Relaxed surfaces of MgGe64 (P-43m)

Miller indices refer to the conventional cell with roughly a = 11.6 Å. A slab's termination, or an adsorbate's site, needn't be the most stable one. Unless it was free, the lattice is the bulk crystal's, which may come from another functional.

A (221) slab (192 Ge and 3 Mg atoms), relaxed in r2SCAN+rVV10 with the first 65 atoms held:
195
Lattice="16.0881 0 0 8.044 24.1321 0 0 0 25.3096" pbc="T T F"
Ge 4.022 9.386 11.026
Ge 12.066 9.386 11.026
Ge 16.088 9.488 10.952
Ge 8.044 21.492 11.04
Ge 12.074 21.456 11.027
Ge 16.088 21.455 11.027
Ge 20.102 21.456 11.027
Ge 8.044 9.419 11.148
Ge 6.013 10.741 11.513
Ge 10.075 10.741 11.513
Ge 14.057 10.746 11.499
Ge 18.119 10.746 11.499
Ge 10.074 22.801 11.503
Ge 14.081 22.794 11.5
Ge 18.096 22.794 11.5
Ge 22.102 22.801 11.503
Ge 2.042 6.043 11.944
Ge 14.046 6.043 11.944
Ge 6.034 6.033 11.974
Ge 10.054 6.033 11.974
Ge 10.086 18.089 12.003
Ge 14.078 18.099 11.972
Ge 18.098 18.099 11.972
Ge 22.09 18.089 12.003
Ge 16.088 7.493 12.363
Ge 16.088 19.441 12.419
Ge 12.083 19.453 12.45
Ge 20.093 19.453 12.45
Ge 4.039 7.386 12.454
Ge 8.044 7.356 12.47
Ge 12.049 7.386 12.454
Ge 8.044 19.48 12.589
Ge 4.126 2.612 12.897
Ge 11.962 2.612 12.897
Ge 16.088 2.64 12.907
Ge 8.044 2.677 12.92
Ge 8.044 14.74 12.927
Ge 12.066 14.746 12.921
Ge 16.088 14.745 12.912
Ge 20.11 14.746 12.921
Ge 2.131 3.942 13.367
Ge 13.957 3.942 13.367
Ge 6.06 4.03 13.398
Ge 10.028 4.03 13.398
Ge 6.035 16.07 13.407
Ge 10.053 16.07 13.407
Ge 14.079 16.081 13.375
Ge 18.097 16.081 13.375
Mg 16.088 5.363 13.869
Ge 6.036 11.395 13.872
Ge 10.052 11.395 13.872
Ge 14.076 11.396 13.868
Ge 18.1 11.396 13.868
Ge 10.056 23.461 13.87
Ge 14.08 23.463 13.866
Ge 18.096 23.463 13.866
Ge 22.12 23.461 13.87
Ge 8.044 0.669 14.339
Ge 8.044 12.733 14.346
Ge 12.059 12.725 14.318
Ge 16.088 12.733 14.322
Ge 20.118 12.725 14.318
Ge 4.029 0.645 14.356
Ge 12.059 0.645 14.356
Ge 16.088 0.654 14.358
Ge 8.044 22.736 6.756
Ge 8.044 10.613 6.973
Ge 4.021 10.669 6.971
Ge 12.067 10.669 6.971
Ge 16.088 10.651 6.984
Ge 6.032 0.303 7.495
Ge 10.056 0.303 7.495
Ge 9.969 19.286 7.825
Ge 22.207 19.286 7.825
Ge 12.219 22.852 7.885
Ge 19.957 22.852 7.885
Ge 16.088 23.041 7.869
Ge 6.056 11.492 8.115
Ge 10.032 11.492 8.115
Ge 14.065 11.486 8.144
Ge 18.111 11.486 8.144
Ge 9.957 23.689 8.051
Ge 22.219 23.689 8.051
Ge 6.081 7.362 8.191
Ge 10.007 7.362 8.191
Ge 14.045 7.364 8.602
Ge 18.131 7.364 8.602
Ge 4.062 8.74 8.582
Ge 12.026 8.74 8.582
Ge 16.088 8.708 8.566
Ge 16.088 20.713 8.635
Ge 8.044 20.938 8.561
Ge 8.044 8.767 8.708
Ge 12.071 15.94 8.722
Ge 20.105 15.94 8.722
Ge 14.051 19.382 8.75
Ge 18.125 19.382 8.75
Ge 11.924 20.574 8.699
Ge 20.252 20.574 8.699
Ge 4.014 3.884 8.769
Ge 12.075 3.884 8.769
Ge 16.088 3.916 8.763
Ge 16.088 15.932 8.787
Ge 8.044 16.02 8.853
Ge 5.929 17.306 9.546
Ge 10.159 17.306 9.546
Ge 8.044 4.201 9.606
Ge 2.008 5.139 9.602
Ge 14.08 5.139 9.602
Ge 5.883 5.336 9.574
Ge 10.205 5.336 9.574
Ge 14.08 17.134 9.617
Ge 18.096 17.134 9.617
Ge 5.983 0.632 10.031
Ge 10.105 0.632 10.031
Mg 8.044 18.726 10.004
Ge 6.04 12.809 10.149
Ge 10.048 12.809 10.149
Ge 1.995 0.749 10.168
Ge 14.093 0.749 10.168
Ge 14.06 12.833 10.152
Ge 18.117 12.833 10.152
Ge 8.044 1.954 10.524
Ge 4.044 2.094 10.482
Ge 12.044 2.094 10.482
Ge 16.088 2.141 10.497
Ge 8.044 14.188 10.515
Ge 12.039 14.198 10.513
Ge 16.088 14.174 10.51
Ge 20.137 14.198 10.513
Ge 16.088 8.059 14.831
Ge 16.088 20.073 14.819
Ge 12.078 20.161 14.823
Ge 20.098 20.161 14.823
Ge 4.022 7.938 14.858
Ge 12.066 7.938 14.858
Ge 8.044 8.077 14.857
Ge 8.044 20.056 14.964
Ge 14.043 9.345 15.242
Ge 18.133 9.345 15.242
Ge 5.986 9.341 15.262
Ge 10.102 9.341 15.262
Ge 10.039 21.47 15.322
Ge 14.113 21.463 15.311
Ge 18.063 21.463 15.311
Ge 22.137 21.47 15.322
Ge 14.184 16.746 15.732
Ge 17.992 16.746 15.732
Ge 5.898 4.677 15.82
Ge 10.19 4.677 15.82
Ge 2.086 4.916 15.798
Ge 14.002 4.916 15.798
Ge 8.044 5.831 15.764
Ge 6.169 16.891 15.801
Ge 9.919 16.891 15.801
Ge 12.093 17.986 15.884
Ge 20.083 17.986 15.884
Ge 16.088 18.198 16.443
Ge 16.088 6.186 16.544
Ge 4.071 6.189 16.602
Ge 12.017 6.189 16.602
Ge 16.088 1.418 16.738
Ge 4.189 1.511 16.722
Ge 11.899 1.511 16.722
Ge 8.044 1.576 16.679
Ge 2.062 2.687 16.714
Ge 14.026 2.687 16.714
Ge 16.088 13.424 16.661
Ge 8.044 18.292 16.724
Ge 8.044 13.378 16.789
Ge 12.152 13.419 16.76
Ge 20.025 13.419 16.76
Ge 5.997 14.738 16.927
Ge 10.091 14.738 16.927
Ge 6.021 10.667 17.287
Ge 10.067 10.667 17.287
Ge 14.094 10.665 17.278
Ge 18.082 10.665 17.278
Ge 14.124 14.83 17.31
Ge 18.052 14.83 17.31
Ge 12.059 23.319 17.423
Ge 20.117 23.319 17.423
Ge 16.088 23.384 17.406
Ge 6.102 2.869 17.526
Ge 9.986 2.869 17.526
Ge 8.044 23.229 17.497
Ge 10.088 21.895 17.818
Ge 22.088 21.895 17.818
Ge 14.095 21.962 17.762
Ge 18.081 21.962 17.762
Ge 4.007 11.525 18.417
Ge 8.044 11.48 18.444
Ge 12.081 11.525 18.417
Ge 16.088 11.557 18.394
Mg 16.088 16.298 18.373
